Relaxed structures: Fm-3m LaSe(100) on Pna21 BeSiN2(010)

5 cells of LaSe(100) on 4 of BeSiN2(010), with [031] along [001]; the film is strained by +3.3% and −2.9% in the plane and +0.2% along its normal. The learned potential PET-MAD placed the film on the substrate, for up to three pairs of terminations. DFT then relaxed up to 6 Å on each side of the interface, with the rest of the substrate held and the rest of the film rigid, and the same atoms of each slab alone.

The interface (48 Be, 20 La, 96 N, 20 Se and 48 Si atoms), relaxed in r2SCAN+rVV10:
232
Lattice="9.3444 0 0 0 9.9389 0 0 0 40.96" pbc="T T F"
N 0.585 2.895 6.584
N 5.257 2.895 6.584
N 2.971 4.52 6.65
N 7.643 4.52 6.65
N 0.585 7.865 6.584
N 5.257 7.865 6.584
N 2.971 9.489 6.65
N 7.643 9.489 6.65
Si 2.186 3.055 6.812
Si 6.858 3.055 6.812
Be 4.576 4.339 6.805
Be 9.248 4.339 6.805
Si 2.186 8.024 6.812
Si 6.858 8.024 6.812
Be 4.576 9.309 6.805
Be 9.248 9.309 6.805
Be 0.004 2.042 7.923
Be 4.676 2.042 7.923
Be 0.004 7.011 7.923
Be 4.676 7.011 7.923
N 0.595 0.374 8.024
Si 2.341 0.423 7.995
N 5.267 0.374 8.024
Si 7.013 0.423 7.995
N 2.92 2.042 7.972
N 7.592 2.042 7.972
N 0.595 5.344 8.024
N 5.267 5.344 8.024
Si 2.341 5.393 7.995
Si 7.013 5.393 7.995
N 2.92 7.012 7.972
N 7.592 7.012 7.972
N 2.925 4.585 9.441
N 7.597 4.585 9.441
N 2.925 9.555 9.441
N 7.597 9.555 9.441
N 0.569 2.905 9.476
Be 2.33 2.905 9.497
N 5.241 2.905 9.476
Be 7.002 2.905 9.497
Si 0.003 4.543 9.466
Si 4.676 4.543 9.466
N 0.569 7.874 9.476
Be 2.33 7.875 9.497
N 5.241 7.874 9.476
Be 7.002 7.875 9.497
Si 0.003 9.512 9.466
Si 4.676 9.512 9.466
N 0.564 0.425 10.869
Be 2.338 0.41 10.881
N 5.236 0.425 10.869
Be 7.01 0.41 10.881
Si 0.003 2.063 10.883
N 2.926 2.091 10.9
Si 4.675 2.063 10.883
N 7.598 2.091 10.9
N 0.564 5.394 10.869
Be 2.338 5.38 10.881
N 5.236 5.394 10.869
Be 7.01 5.38 10.881
Si 0.003 7.032 10.883
Si 4.675 7.032 10.883
N 2.926 7.06 10.9
N 7.598 7.06 10.9
N 0.59 2.878 12.301
Si 2.339 2.907 12.318
N 5.262 2.878 12.301
Si 7.011 2.907 12.318
N 2.9 4.547 12.336
N 7.572 4.547 12.336
Be 0.002 4.559 12.319
Be 4.674 4.559 12.319
N 0.59 7.848 12.301
N 5.262 7.848 12.301
Si 2.339 7.876 12.318
Si 7.011 7.876 12.318
Be 0.002 9.529 12.319
N 2.9 9.517 12.336
Be 4.674 9.529 12.319
N 7.572 9.517 12.336
N 2.9 2.062 13.734
N 7.572 2.062 13.734
N 2.9 7.032 13.734
N 7.572 7.032 13.734
N 0.59 0.394 13.769
Si 2.339 0.422 13.752
N 5.262 0.394 13.769
Si 7.011 0.422 13.752
Be 0.002 2.075 13.751
Be 4.674 2.075 13.751
N 0.59 5.363 13.769
Si 2.339 5.391 13.752
N 5.262 5.363 13.769
Si 7.011 5.391 13.752
Be 0.002 7.044 13.751
Be 4.674 7.044 13.751
N 0.564 2.907 15.205
Be 2.338 2.895 15.188
N 5.236 2.907 15.205
Be 7.01 2.895 15.188
Si 0.003 4.548 15.187
Si 4.675 4.548 15.187
N 2.926 4.576 15.17
N 7.598 4.576 15.17
N 0.564 7.876 15.205
Be 2.338 7.864 15.188
N 5.236 7.876 15.205
Be 7.01 7.864 15.188
Si 0.003 9.517 15.187
N 2.926 9.545 15.17
Si 4.675 9.517 15.187
N 7.598 9.545 15.17
N 0.564 0.422 16.603
Be 2.338 0.41 16.62
N 5.236 0.422 16.603
Be 7.01 0.41 16.62
Si 0.003 2.063 16.621
N 2.926 2.091 16.638
Si 4.675 2.063 16.621
N 7.598 2.091 16.638
N 0.564 5.392 16.603
Be 2.338 5.38 16.62
N 5.236 5.392 16.603
Be 7.01 5.38 16.62
Si 0.003 7.032 16.621
Si 4.675 7.032 16.621
N 2.926 7.06 16.638
N 7.598 7.06 16.638
N 0.583 2.878 18.04
Si 2.33 2.909 18.042
N 5.262 2.88 18.034
Be 0.004 4.554 18.046
Be 4.684 4.556 18.048
N 5.263 7.852 18.04
Si 7.008 2.895 18.065
N 2.908 4.547 18.058
N 7.583 4.537 18.051
N 0.589 7.848 18.051
Si 2.34 7.882 18.061
Si 7.011 7.877 18.062
N 2.896 9.521 18.068
Be 4.674 9.529 18.066
N 7.572 9.516 18.08
Be 9.338 9.526 18.071
N 2.882 2.07 19.445
Si 2.359 5.413 19.447
Si 7.02 5.39 19.443
N 0.57 0.375 19.532
Si 2.321 0.427 19.471
N 5.244 0.39 19.509
Si 6.991 0.416 19.49
Be 4.667 2.078 19.491
N 7.559 2.054 19.49
Be 9.316 2.063 19.503
N 0.608 5.37 19.483
N 5.274 5.371 19.471
Be 0.006 7.037 19.503
N 7.588 7.033 19.48
N 2.905 7.056 19.485
Be 4.69 7.064 19.512
N 0.527 2.917 20.939
Be 2.291 2.903 20.873
N 5.212 2.919 20.912
Si 0.034 4.553 20.91
N 2.955 4.636 20.907
Si 4.719 4.562 20.921
N 7.636 4.56 20.864
N 7.571 9.549 20.945
N 2.905 9.577 20.921
Be 6.969 2.883 21.028
Be 2.368 7.939 21.034
N 5.269 7.91 20.96
Be 7.006 7.886 20.994
Si 4.666 9.541 20.976
Si 9.322 9.519 20.988
N 0.58 7.889 21.054
Be 2.314 5.795 21.935
Be 6.961 5.544 21.967
Be 6.823 0.618 22.138
Be 2.169 0.668 22.063
N 2.785 2.13 22.24
N 5.398 5.405 22.247
N 5.187 0.498 22.342
N 0.732 5.405 22.277
N 0.557 0.432 22.356
Si 4.499 2.13 22.351
Si 9.267 2.103 22.419
N 7.652 6.947 22.424
Si 0 6.954 22.406
Si 4.777 7.017 22.419
N 3.031 7.119 22.443
N 7.527 2.027 22.509
La 2.057 3.733 23.89
La 6.958 6.545 24.7
Se 0.569 7.575 24.728
La 3.536 8.231 24.675
La 9.266 0.648 24.847
La 5.915 2.398 24.788
Se 2.85 1.196 25.333
Se 8.502 3.812 25.307
Se 6.463 9.41 25.295
Se 4.341 5.227 25.364
Se 9.215 0.427 28.078
Se 5.495 2.415 28.103
Se 7.318 6.414 28.086
Se 3.572 8.35 28.056
La 8.297 3.443 28.212
Se 1.738 4.404 28.193
La 0.775 7.352 28.213
La 6.392 9.37 28.248
La 2.684 1.428 28.252
La 4.521 5.38 28.254
Se 2.663 1.417 31.211
Se 8.27 3.405 31.211
Se 4.532 5.392 31.211
Se 0.794 7.38 31.211
Se 6.401 9.368 31.211
La 9.205 0.424 31.257
La 5.468 2.411 31.257
La 1.73 4.399 31.257
La 7.337 6.387 31.257
La 3.599 8.375 31.257
La 2.663 1.417 34.109
La 8.27 3.405 34.109
La 4.532 5.393 34.109
La 0.794 7.38 34.109
La 6.401 9.368 34.109
Se 9.207 0.421 34.407
Se 5.469 2.409 34.407
Se 1.731 4.396 34.407
Se 7.338 6.384 34.407
Se 3.6 8.372 34.407

The strained slab of Fm-3m LaSe(100) alone (20 La and 20 Se atoms), relaxed in r2SCAN+rVV10:
40
Lattice="9.3444 0 0 0 9.9389 0 0 0 22.4" pbc="T T F"
Se 2.617 1.392 6.48
Se 8.224 3.38 6.48
Se 4.486 5.368 6.48
Se 0.748 7.356 6.48
Se 6.355 9.343 6.48
La 9.159 0.398 6.791
La 5.421 2.385 6.791
La 1.683 4.373 6.791
La 7.29 6.361 6.791
La 3.552 8.349 6.791
La 2.617 1.389 9.62
La 8.224 3.377 9.62
La 4.486 5.364 9.62
La 0.748 7.352 9.62
La 6.355 9.34 9.62
Se 9.158 0.396 9.723
Se 5.42 2.383 9.723
Se 1.683 4.371 9.723
Se 7.289 6.359 9.723
Se 3.552 8.347 9.723
La 9.159 0.391 12.733
Se 2.617 1.384 12.687
La 5.421 2.379 12.733
Se 8.224 3.372 12.687
La 1.684 4.367 12.733
Se 4.486 5.36 12.687
La 7.29 6.355 12.733
Se 0.748 7.348 12.687
La 3.553 8.342 12.733
Se 6.355 9.335 12.687
La 2.617 1.385 15.586
La 8.224 3.373 15.586
La 4.486 5.36 15.586
La 0.748 7.348 15.586
La 6.355 9.336 15.586
Se 9.161 0.388 15.883
Se 5.423 2.376 15.883
Se 1.685 4.364 15.883
Se 7.292 6.352 15.883
Se 3.554 8.339 15.883

The interface (48 Be, 20 La, 96 N, 20 Se and 48 Si atoms), relaxed in r2SCAN+rVV10:
232
Lattice="9.3444 0 0 0 9.9389 0 0 0 40.96" pbc="T T F"
N 2.988 2.101 6.589
N 7.66 2.101 6.589
N 2.988 7.07 6.589
N 7.66 7.07 6.589
N 0.619 0.455 6.653
N 5.291 0.455 6.653
N 0.619 5.425 6.653
N 5.291 5.425 6.653
Si 2.255 0.672 6.842
Si 6.927 0.672 6.842
Be 4.55 1.942 6.798
Be 9.223 1.942 6.798
Si 2.255 5.641 6.842
Si 6.927 5.641 6.842
Be 4.55 6.911 6.798
Be 9.223 6.911 6.798
Be 2.351 2.931 7.943
Be 7.023 2.931 7.943
Be 2.351 7.9 7.943
Be 7.023 7.9 7.943
N 0.571 2.904 8.034
N 5.243 2.904 8.034
Si 0.01 4.538 7.996
Si 4.682 4.538 7.996
N 2.936 4.565 7.985
N 7.608 4.565 7.985
N 0.571 7.874 8.034
N 5.243 7.874 8.034
Si 0.01 9.508 7.996
N 2.936 9.535 7.985
Si 4.682 9.508 7.996
N 7.608 9.535 7.985
N 0.56 0.411 9.444
N 5.232 0.411 9.444
N 0.56 5.381 9.444
N 5.232 5.381 9.444
Be 2.334 0.413 9.502
Be 7.006 0.413 9.502
Si 0.004 2.058 9.468
N 2.931 2.089 9.481
Si 4.676 2.058 9.468
N 7.603 2.089 9.481
Be 2.334 5.383 9.502
Be 7.006 5.383 9.502
Si 0.004 7.027 9.468
Si 4.676 7.027 9.468
N 2.931 7.059 9.481
N 7.603 7.059 9.481
N 0.593 2.878 10.875
Si 2.339 2.907 10.89
N 5.266 2.878 10.875
Si 7.011 2.907 10.89
N 2.9 4.547 10.907
N 7.572 4.547 10.907
Be 0.002 4.559 10.891
Be 4.674 4.559 10.891
N 0.593 7.847 10.875
N 5.266 7.847 10.875
Si 2.339 7.876 10.89
Si 7.011 7.876 10.89
Be 0.002 9.529 10.891
N 2.9 9.517 10.907
Be 4.674 9.529 10.891
N 7.572 9.517 10.907
N 0.59 0.394 12.341
Si 2.339 0.422 12.324
N 5.262 0.394 12.341
Si 7.011 0.422 12.324
Be 0.002 2.075 12.322
N 2.9 2.062 12.306
Be 4.674 2.075 12.322
N 7.572 2.062 12.306
N 0.59 5.363 12.341
Si 2.339 5.391 12.324
N 5.262 5.363 12.341
Si 7.011 5.391 12.324
Be 0.002 7.044 12.322
N 2.9 7.032 12.306
Be 4.674 7.044 12.322
N 7.572 7.032 12.306
N 2.926 4.576 13.742
N 7.598 4.576 13.742
N 2.926 9.545 13.742
N 7.598 9.545 13.742
N 0.564 2.907 13.777
Be 2.338 2.895 13.76
N 5.236 2.907 13.777
Be 7.01 2.895 13.76
Si 0.003 4.548 13.759
Si 4.675 4.548 13.759
N 0.564 7.876 13.777
Be 2.338 7.864 13.76
N 5.236 7.876 13.777
Be 7.01 7.864 13.76
Si 0.003 9.517 13.759
Si 4.675 9.517 13.759
N 0.564 0.422 15.175
Be 2.338 0.41 15.192
N 5.236 0.422 15.175
Be 7.01 0.41 15.192
Si 0.003 2.063 15.193
N 2.926 2.091 15.21
Si 4.675 2.063 15.193
N 7.598 2.091 15.21
N 0.564 5.392 15.175
Be 2.338 5.38 15.192
N 5.236 5.392 15.175
Be 7.01 5.38 15.192
Si 0.003 7.032 15.193
Si 4.675 7.032 15.193
N 2.926 7.06 15.21
N 7.598 7.06 15.21
N 0.59 2.878 16.611
Si 2.339 2.907 16.628
N 5.262 2.878 16.611
Si 7.011 2.907 16.628
N 2.9 4.547 16.646
N 7.572 4.547 16.646
Be 0.002 4.559 16.63
Be 4.674 4.559 16.63
N 0.59 7.848 16.611
N 5.262 7.848 16.611
Si 2.339 7.876 16.628
Si 7.011 7.876 16.628
Be 0.002 9.529 16.63
N 2.9 9.517 16.646
Be 4.674 9.529 16.63
N 7.572 9.517 16.646
N 2.898 2.063 18.043
Be 4.666 2.065 18.049
N 7.572 2.06 18.046
N 2.9 7.036 18.046
Be 4.671 7.033 18.046
N 0.586 0.398 18.084
Si 2.337 0.425 18.066
N 5.264 0.384 18.07
Si 7.014 0.42 18.067
Be 9.343 2.079 18.066
N 0.594 5.376 18.069
Si 2.344 5.395 18.063
N 5.27 5.36 18.064
Si 7.021 5.387 18.071
N 7.574 7.034 18.058
Be 0.002 7.05 18.071
Si 4.676 4.513 19.448
N 0.555 2.908 19.512
Be 2.327 2.898 19.52
N 5.224 2.87 19.492
Be 7.007 2.878 19.514
Si 0.013 4.553 19.472
N 2.934 4.583 19.474
N 7.608 4.576 19.492
N 0.549 7.883 19.543
Be 2.328 7.88 19.511
N 5.243 7.851 19.498
Be 7.011 7.864 19.503
Si 0.001 9.53 19.5
N 2.917 9.543 19.475
Si 4.657 9.491 19.46
N 7.592 9.531 19.49
N 0.537 0.438 20.949
N 5.222 0.368 20.905
Si 4.624 2.007 20.915
N 7.591 2.049 20.944
N 0.581 5.422 20.906
N 5.271 5.358 20.892
Si 4.662 6.993 20.892
Be 6.999 0.413 20.959
Be 2.318 0.461 21.04
N 2.889 2.113 20.956
Si 9.339 2.092 20.972
Be 7.027 5.334 21.028
Be 2.382 5.405 21.006
Si 0.019 7.054 20.993
N 2.927 7.076 20.95
N 7.606 7.025 21.052
Be 4.565 4.264 21.956
Be 9.192 4.436 22
Be 4.467 9.364 22.084
Be 9.181 9.432 22.143
N 5.255 2.821 22.27
N 0.577 3.031 22.305
N 5.229 7.823 22.332
Si 6.981 2.842 22.406
Si 2.342 3.033 22.445
N 7.612 4.495 22.436
N 3.07 4.624 22.361
N 0.594 7.949 22.371
Si 6.95 7.922 22.368
Si 2.385 7.964 22.408
N 7.55 9.511 22.446
N 2.924 9.595 22.395
La 4.267 6.092 24.151
La 6.656 0.445 24.523
La 8.368 3.922 24.681
Se 7.354 7.092 24.74
La 2.979 1.692 24.906
La 0.975 7.93 24.902
Se 0.094 0.966 25.263
Se 1.739 5.021 25.33
Se 5.506 3.267 25.39
Se 3.974 8.859 25.403
Se 6.52 0.119 28.09
Se 2.765 2.108 28.149
Se 8.369 4.114 28.098
Se 0.879 8.053 28.118
Se 4.637 6.068 28.157
La 7.397 7.094 28.2
La 9.31 1.106 28.252
La 5.58 3.091 28.27
La 1.841 5.075 28.25
La 3.711 9.054 28.267
Se 9.305 1.123 31.23
Se 5.567 3.111 31.23
Se 1.829 5.098 31.23
Se 7.436 7.086 31.23
Se 3.698 9.074 31.23
La 6.502 0.13 31.276
La 2.764 2.118 31.276
La 8.371 4.105 31.276
La 4.633 6.093 31.276
La 0.896 8.081 31.276
La 9.305 1.123 34.128
La 5.567 3.111 34.128
La 1.829 5.099 34.128
La 7.436 7.087 34.128
La 3.698 9.074 34.128
Se 6.504 0.127 34.426
Se 2.766 2.115 34.426
Se 8.373 4.103 34.426
Se 4.635 6.09 34.426
Se 0.897 8.078 34.426
